Relaxed structures from a DFT study of CO2 adsorbed on Mo/N-terminated β-Mo2N(001)

They can include metastable forms and reference structures, such as a clean host or a free molecule. Learned potentials proposed many of the starting structures, and made any amorphous part.

A slab (CMo72N36O2), relaxed in rev-vdW-DF2 with the first 72 atoms held:
111
Lattice="12.0037 0 0 -3.0009 9.0027 0 0 0 25" pbc="T T F"
Mo 1.511 1.5 6
Mo 7.512 1.5 6
Mo -1.49 4.501 6
Mo 4.511 4.501 6
Mo 1.51 7.502 6
Mo 7.512 7.502 6
N 0.01 0 6.094
N 6.012 0 6.094
N 3.011 3.001 6.094
N 9.013 3.001 6.094
N 0.01 6.002 6.094
N 6.012 6.002 6.094
Mo 4.511 1.5 6.188
Mo 10.513 1.5 6.188
Mo 1.511 4.501 6.188
Mo 7.512 4.501 6.188
Mo -1.49 7.502 6.188
Mo 4.511 7.502 6.188
Mo 3.011 0 7.997
Mo 9.013 0 7.997
Mo 0.01 3.001 7.997
Mo 6.012 3.001 7.997
Mo 3.011 6.002 7.997
Mo 9.013 6.002 7.997
N 1.511 1.5 8.091
N 7.512 1.5 8.091
N -1.49 4.501 8.091
N 4.511 4.501 8.091
N 1.51 7.502 8.091
N 7.512 7.502 8.091
Mo 0.01 0 8.185
Mo 6.012 0 8.185
Mo 3.011 3.001 8.185
Mo 9.013 3.001 8.185
Mo 0.01 6.002 8.185
Mo 6.012 6.002 8.185
Mo 4.511 1.5 9.993
Mo 10.513 1.5 9.993
Mo 1.511 4.501 9.993
Mo 7.512 4.501 9.993
Mo -1.49 7.502 9.993
Mo 4.511 7.502 9.993
N 3.011 0 10.088
N 9.013 0 10.088
N 0.01 3.001 10.088
N 6.012 3.001 10.088
N 3.011 6.002 10.088
N 9.013 6.002 10.088
Mo 1.511 1.5 10.182
Mo 7.512 1.5 10.182
Mo -1.49 4.501 10.182
Mo 4.511 4.501 10.182
Mo 1.51 7.502 10.182
Mo 7.512 7.502 10.182
Mo 0.01 0 11.99
Mo 6.012 0 11.99
Mo 3.011 3.001 11.99
Mo 9.013 3.001 11.99
Mo 0.01 6.002 11.99
Mo 6.012 6.002 11.99
N 4.511 1.5 12.084
N 10.513 1.5 12.084
N 1.511 4.501 12.084
N 7.512 4.501 12.084
N -1.49 7.502 12.084
N 4.511 7.502 12.084
Mo 3.011 0 12.178
Mo 9.013 0 12.178
Mo 0.01 3.001 12.178
Mo 6.012 3.001 12.178
Mo 3.011 6.002 12.178
Mo 9.013 6.002 12.178
N 9 3.002 14.04
N -2.988 8.988 14.038
Mo 1.493 1.484 14.15
Mo 7.512 1.512 14.126
N 3.009 2.998 14.06
N 0.017 5.99 14.061
N 6.003 6.002 14.058
Mo 7.523 7.504 14.132
N 3.004 8.999 14.054
Mo 4.512 4.512 14.167
Mo 10.503 4.48 14.155
Mo 1.578 4.565 14.23
Mo 1.526 7.495 14.163
Mo 4.512 1.506 14.26
Mo 10.505 1.493 14.25
Mo 7.533 4.501 14.267
Mo -1.503 7.506 14.265
Mo 4.51 7.505 14.271
Mo 3.01 0 15.973
Mo 5.983 0 16.049
Mo -0.018 2.969 16.022
Mo 6.009 2.979 15.971
Mo 3.01 5.996 15.982
Mo 9 6 15.972
Mo 5.972 8.965 15.954
Mo -0.011 0.102 16.125
Mo 3.039 3.026 16.052
Mo 9.121 2.995 16.125
Mo 0.025 6.036 16.051
Mo 6.02 5.972 16.05
N 7.512 1.51 16.24
N 1.581 1.515 16.285
N 4.525 4.512 16.345
N -1.467 4.57 16.294
N 1.526 7.504 16.345
N 7.516 7.506 16.25
C 10.971 1.947 17.632
O 11.356 0.752 18.004
O 9.77 2.329 17.993

A slab (CMo72N36O2), relaxed in rev-vdW-DF2 with the first 72 atoms held:
111
Lattice="12.0037 0 0 -3.0009 9.0027 0 0 0 25" pbc="T T F"
Mo 1.511 1.5 6
Mo 7.512 1.5 6
Mo -1.49 4.501 6
Mo 4.511 4.501 6
Mo 1.51 7.502 6
Mo 7.512 7.502 6
N 0.01 0 6.094
N 6.012 0 6.094
N 3.011 3.001 6.094
N 9.013 3.001 6.094
N 0.01 6.002 6.094
N 6.012 6.002 6.094
Mo 4.511 1.5 6.188
Mo 10.513 1.5 6.188
Mo 1.511 4.501 6.188
Mo 7.512 4.501 6.188
Mo -1.49 7.502 6.188
Mo 4.511 7.502 6.188
Mo 3.011 0 7.997
Mo 9.013 0 7.997
Mo 0.01 3.001 7.997
Mo 6.012 3.001 7.997
Mo 3.011 6.002 7.997
Mo 9.013 6.002 7.997
N 1.511 1.5 8.091
N 7.512 1.5 8.091
N -1.49 4.501 8.091
N 4.511 4.501 8.091
N 1.51 7.502 8.091
N 7.512 7.502 8.091
Mo 0.01 0 8.185
Mo 6.012 0 8.185
Mo 3.011 3.001 8.185
Mo 9.013 3.001 8.185
Mo 0.01 6.002 8.185
Mo 6.012 6.002 8.185
Mo 4.511 1.5 9.993
Mo 10.513 1.5 9.993
Mo 1.511 4.501 9.993
Mo 7.512 4.501 9.993
Mo -1.49 7.502 9.993
Mo 4.511 7.502 9.993
N 3.011 0 10.088
N 9.013 0 10.088
N 0.01 3.001 10.088
N 6.012 3.001 10.088
N 3.011 6.002 10.088
N 9.013 6.002 10.088
Mo 1.511 1.5 10.182
Mo 7.512 1.5 10.182
Mo -1.49 4.501 10.182
Mo 4.511 4.501 10.182
Mo 1.51 7.502 10.182
Mo 7.512 7.502 10.182
Mo 0.01 0 11.99
Mo 6.012 0 11.99
Mo 3.011 3.001 11.99
Mo 9.013 3.001 11.99
Mo 0.01 6.002 11.99
Mo 6.012 6.002 11.99
N 4.511 1.5 12.084
N 10.513 1.5 12.084
N 1.511 4.501 12.084
N 7.512 4.501 12.084
N -1.49 7.502 12.084
N 4.511 7.502 12.084
Mo 3.011 0 12.178
Mo 9.013 0 12.178
Mo 0.01 3.001 12.178
Mo 6.012 3.001 12.178
Mo 3.011 6.002 12.178
Mo 9.013 6.002 12.178
N 6.005 0.015 14.045
N 0.012 6.006 14.05
N 0.011 0 14.055
N 2.996 3.017 14.059
N 9.024 2.992 14.065
N 6.021 5.987 14.063
Mo 1.517 7.516 14.12
Mo 7.516 7.495 14.134
Mo 1.498 1.517 14.159
Mo 4.517 1.521 14.249
Mo 7.498 1.484 14.185
Mo -1.472 4.488 14.157
Mo 4.531 4.505 14.165
Mo 4.513 7.506 14.224
Mo 10.559 1.533 14.252
Mo 1.476 4.479 14.259
Mo 7.5 4.483 14.265
Mo -1.484 7.506 14.261
Mo 0.061 0.011 16.049
Mo 3.015 0.011 15.971
Mo 0.009 3 15.985
Mo 3.019 2.975 16.048
Mo 6.01 3.007 16.003
Mo -0.038 5.984 16.045
Mo 3.02 6.04 16.044
Mo 9.026 5.984 15.969
Mo 5.975 8.924 16.015
Mo 9.006 2.985 16.056
Mo 5.962 6.089 16.096
Mo 3.101 8.931 16.118
N 1.429 7.516 16.234
N 7.603 7.495 16.247
N 1.515 1.525 16.349
N 7.515 1.517 16.34
N 4.519 4.476 16.3
N 10.508 4.467 16.346
C 3.969 7.567 17.54
O 5.346 7.57 17.616
O 3.373 6.541 18.069

A slab (CMo72N36O2), relaxed in rev-vdW-DF2 with the first 72 atoms held:
111
Lattice="12.0037 0 0 -3.0009 9.0027 0 0 0 25" pbc="T T F"
Mo 1.511 1.5 6
Mo 7.512 1.5 6
Mo -1.49 4.501 6
Mo 4.511 4.501 6
Mo 1.51 7.502 6
Mo 7.512 7.502 6
N 0.01 0 6.094
N 6.012 0 6.094
N 3.011 3.001 6.094
N 9.013 3.001 6.094
N 0.01 6.002 6.094
N 6.012 6.002 6.094
Mo 4.511 1.5 6.188
Mo 10.513 1.5 6.188
Mo 1.511 4.501 6.188
Mo 7.512 4.501 6.188
Mo -1.49 7.502 6.188
Mo 4.511 7.502 6.188
Mo 3.011 0 7.997
Mo 9.013 0 7.997
Mo 0.01 3.001 7.997
Mo 6.012 3.001 7.997
Mo 3.011 6.002 7.997
Mo 9.013 6.002 7.997
N 1.511 1.5 8.091
N 7.512 1.5 8.091
N -1.49 4.501 8.091
N 4.511 4.501 8.091
N 1.51 7.502 8.091
N 7.512 7.502 8.091
Mo 0.01 0 8.185
Mo 6.012 0 8.185
Mo 3.011 3.001 8.185
Mo 9.013 3.001 8.185
Mo 0.01 6.002 8.185
Mo 6.012 6.002 8.185
Mo 4.511 1.5 9.993
Mo 10.513 1.5 9.993
Mo 1.511 4.501 9.993
Mo 7.512 4.501 9.993
Mo -1.49 7.502 9.993
Mo 4.511 7.502 9.993
N 3.011 0 10.088
N 9.013 0 10.088
N 0.01 3.001 10.088
N 6.012 3.001 10.088
N 3.011 6.002 10.088
N 9.013 6.002 10.088
Mo 1.511 1.5 10.182
Mo 7.512 1.5 10.182
Mo -1.49 4.501 10.182
Mo 4.511 4.501 10.182
Mo 1.51 7.502 10.182
Mo 7.512 7.502 10.182
Mo 0.01 0 11.99
Mo 6.012 0 11.99
Mo 3.011 3.001 11.99
Mo 9.013 3.001 11.99
Mo 0.01 6.002 11.99
Mo 6.012 6.002 11.99
N 4.511 1.5 12.084
N 10.513 1.5 12.084
N 1.511 4.501 12.084
N 7.512 4.501 12.084
N -1.49 7.502 12.084
N 4.511 7.502 12.084
Mo 3.011 0 12.178
Mo 9.013 0 12.178
Mo 0.01 3.001 12.178
Mo 6.012 3.001 12.178
Mo 3.011 6.002 12.178
Mo 9.013 6.002 12.178
N 0.013 5.982 14.022
N 0.003 0.008 14.059
N 3.018 2.992 14.065
N 8.995 3.01 14.06
N 6.008 6.002 14.052
Mo 1.495 7.491 14.124
Mo 7.512 7.501 14.131
N 3.006 9.001 14.053
Mo 1.502 1.485 14.182
Mo 7.498 1.518 14.163
Mo 4.569 1.552 14.238
Mo -1.489 4.519 14.155
Mo 4.526 4.49 14.161
Mo -1.487 7.479 14.233
Mo 10.522 1.518 14.255
Mo 1.499 4.49 14.268
Mo 7.492 4.495 14.265
Mo 4.51 7.508 14.261
Mo 6.042 0.028 16.048
Mo 8.998 0.013 15.966
Mo 0.001 2.972 15.994
Mo 6.009 3.002 15.987
Mo 3.026 5.994 15.97
Mo 5.969 5.998 16.048
Mo 9.054 6.081 16.032
Mo 3.01 3.003 16.056
Mo 9.02 2.998 16.052
Mo -0.012 6.048 16.125
Mo -0.042 8.914 16.063
Mo -2.926 8.952 16.089
N 1.601 7.497 16.241
N 7.442 7.519 16.237
N 1.517 1.526 16.338
N 7.516 1.53 16.35
N -1.488 4.489 16.283
N 4.511 4.477 16.348
C -0.92 7.645 17.575
O -2.284 7.683 17.663
O -0.363 6.601 18.118

A slab (CMo72N36O2), relaxed in rev-vdW-DF2 with the first 72 atoms held:
111
Lattice="12.0037 0 0 -3.0009 9.0027 0 0 0 25" pbc="T T F"
Mo 1.511 1.5 6
Mo 7.512 1.5 6
Mo -1.49 4.501 6
Mo 4.511 4.501 6
Mo 1.51 7.502 6
Mo 7.512 7.502 6
N 0.01 0 6.094
N 6.012 0 6.094
N 3.011 3.001 6.094
N 9.013 3.001 6.094
N 0.01 6.002 6.094
N 6.012 6.002 6.094
Mo 4.511 1.5 6.188
Mo 10.513 1.5 6.188
Mo 1.511 4.501 6.188
Mo 7.512 4.501 6.188
Mo -1.49 7.502 6.188
Mo 4.511 7.502 6.188
Mo 3.011 0 7.997
Mo 9.013 0 7.997
Mo 0.01 3.001 7.997
Mo 6.012 3.001 7.997
Mo 3.011 6.002 7.997
Mo 9.013 6.002 7.997
N 1.511 1.5 8.091
N 7.512 1.5 8.091
N -1.49 4.501 8.091
N 4.511 4.501 8.091
N 1.51 7.502 8.091
N 7.512 7.502 8.091
Mo 0.01 0 8.185
Mo 6.012 0 8.185
Mo 3.011 3.001 8.185
Mo 9.013 3.001 8.185
Mo 0.01 6.002 8.185
Mo 6.012 6.002 8.185
Mo 4.511 1.5 9.993
Mo 10.513 1.5 9.993
Mo 1.511 4.501 9.993
Mo 7.512 4.501 9.993
Mo -1.49 7.502 9.993
Mo 4.511 7.502 9.993
N 3.011 0 10.088
N 9.013 0 10.088
N 0.01 3.001 10.088
N 6.012 3.001 10.088
N 3.011 6.002 10.088
N 9.013 6.002 10.088
Mo 1.511 1.5 10.182
Mo 7.512 1.5 10.182
Mo -1.49 4.501 10.182
Mo 4.511 4.501 10.182
Mo 1.51 7.502 10.182
Mo 7.512 7.502 10.182
Mo 0.01 0 11.99
Mo 6.012 0 11.99
Mo 3.011 3.001 11.99
Mo 9.013 3.001 11.99
Mo 0.01 6.002 11.99
Mo 6.012 6.002 11.99
N 4.511 1.5 12.084
N 10.513 1.5 12.084
N 1.511 4.501 12.084
N 7.512 4.501 12.084
N -1.49 7.502 12.084
N 4.511 7.502 12.084
Mo 3.011 0 12.178
Mo 9.013 0 12.178
Mo 0.01 3.001 12.178
Mo 6.012 3.001 12.178
Mo 3.011 6.002 12.178
Mo 9.013 6.002 12.178
N 6.019 5.987 14.045
N 6.002 0.016 14.062
N 2.999 3.01 14.065
N 9.027 2.985 14.059
N 0.009 6.002 14.055
Mo 1.507 7.51 14.135
Mo 7.505 7.489 14.121
N -2.993 8.999 14.05
Mo 1.492 1.514 14.158
Mo 7.492 1.496 14.166
Mo -1.479 4.485 14.159
Mo 4.525 4.519 14.185
Mo 7.506 4.48 14.25
Mo 4.51 7.498 14.223
Mo 4.523 1.518 14.265
Mo 10.546 1.521 14.26
Mo 1.464 4.468 14.253
Mo -1.497 7.499 14.26
Mo 0.058 0.017 16.045
Mo 2.997 0.018 15.969
Mo 0.01 3.001 15.985
Mo 6.014 2.994 16.004
Mo 9.004 3.026 16.049
Mo -0.042 5.989 16.049
Mo 9.007 5.991 15.971
Mo 3.047 6.08 16.016
Mo 6.001 8.963 16.047
Mo 3.018 3.016 16.056
Mo 5.922 6.073 16.118
Mo 3.061 8.913 16.096
N 1.419 7.509 16.247
N 7.593 7.489 16.235
N 1.515 1.534 16.346
N 7.504 1.524 16.301
N 4.509 4.485 16.341
N 10.508 4.476 16.35
C 5.052 7.436 17.544
O 3.675 7.435 17.618
O 5.65 8.46 18.075

A slab (CMo72N36O2), relaxed in rev-vdW-DF2 with the first 72 atoms held:
111
Lattice="12.0037 0 0 -3.0009 9.0027 0 0 0 25" pbc="T T F"
Mo 1.511 1.5 6
Mo 7.512 1.5 6
Mo -1.49 4.501 6
Mo 4.511 4.501 6
Mo 1.51 7.502 6
Mo 7.512 7.502 6
N 0.01 0 6.094
N 6.012 0 6.094
N 3.011 3.001 6.094
N 9.013 3.001 6.094
N 0.01 6.002 6.094
N 6.012 6.002 6.094
Mo 4.511 1.5 6.188
Mo 10.513 1.5 6.188
Mo 1.511 4.501 6.188
Mo 7.512 4.501 6.188
Mo -1.49 7.502 6.188
Mo 4.511 7.502 6.188
Mo 3.011 0 7.997
Mo 9.013 0 7.997
Mo 0.01 3.001 7.997
Mo 6.012 3.001 7.997
Mo 3.011 6.002 7.997
Mo 9.013 6.002 7.997
N 1.511 1.5 8.091
N 7.512 1.5 8.091
N -1.49 4.501 8.091
N 4.511 4.501 8.091
N 1.51 7.502 8.091
N 7.512 7.502 8.091
Mo 0.01 0 8.185
Mo 6.012 0 8.185
Mo 3.011 3.001 8.185
Mo 9.013 3.001 8.185
Mo 0.01 6.002 8.185
Mo 6.012 6.002 8.185
Mo 4.511 1.5 9.993
Mo 10.513 1.5 9.993
Mo 1.511 4.501 9.993
Mo 7.512 4.501 9.993
Mo -1.49 7.502 9.993
Mo 4.511 7.502 9.993
N 3.011 0 10.088
N 9.013 0 10.088
N 0.01 3.001 10.088
N 6.012 3.001 10.088
N 3.011 6.002 10.088
N 9.013 6.002 10.088
Mo 1.511 1.5 10.182
Mo 7.512 1.5 10.182
Mo -1.49 4.501 10.182
Mo 4.511 4.501 10.182
Mo 1.51 7.502 10.182
Mo 7.512 7.502 10.182
Mo 0.01 0 11.99
Mo 6.012 0 11.99
Mo 3.011 3.001 11.99
Mo 9.013 3.001 11.99
Mo 0.01 6.002 11.99
Mo 6.012 6.002 11.99
N 4.511 1.5 12.084
N 10.513 1.5 12.084
N 1.511 4.501 12.084
N 7.512 4.501 12.084
N -1.49 7.502 12.084
N 4.511 7.502 12.084
Mo 3.011 0 12.178
Mo 9.013 0 12.178
Mo 0.01 3.001 12.178
Mo 6.012 3.001 12.178
Mo 3.011 6.002 12.178
Mo 9.013 6.002 12.178
N 5.998 0.015 14.052
N 3.006 3.013 14.062
N 9.029 2.988 14.055
N 0.007 6.002 14.056
N 6.02 5.995 14.055
Mo 1.52 7.505 14.142
N -2.987 8.997 14.063
Mo 1.511 1.503 14.165
Mo 7.504 1.488 14.159
Mo -1.479 4.496 14.161
Mo 4.537 4.513 14.156
Mo 4.51 7.503 14.229
Mo 7.5 7.474 14.16
Mo 4.528 1.51 14.261
Mo 10.528 1.496 14.265
Mo 1.506 4.496 14.267
Mo 7.521 4.479 14.253
Mo -1.495 7.495 14.26
Mo 9.029 0.013 15.969
Mo 0.017 2.998 15.975
Mo 6.023 3.018 15.977
Mo 9.022 3.019 16.045
Mo 2.991 5.996 15.968
Mo 9.003 6.004 15.976
Mo 0.018 8.995 15.97
Mo 0.051 0.018 16.058
Mo 2.996 2.955 16.056
Mo -0.013 5.983 16.051
Mo 3.077 8.952 16.096
Mo 5.876 6.13 16.16
N 7.524 1.523 16.295
N -1.488 4.49 16.339
N 4.491 4.463 16.279
N 1.486 7.5 16.272
N 7.553 7.516 16.285
N 1.514 1.496 16.354
C 4.787 7.221 17.609
O 3.906 8.091 17.958
O 5.517 6.487 18.335
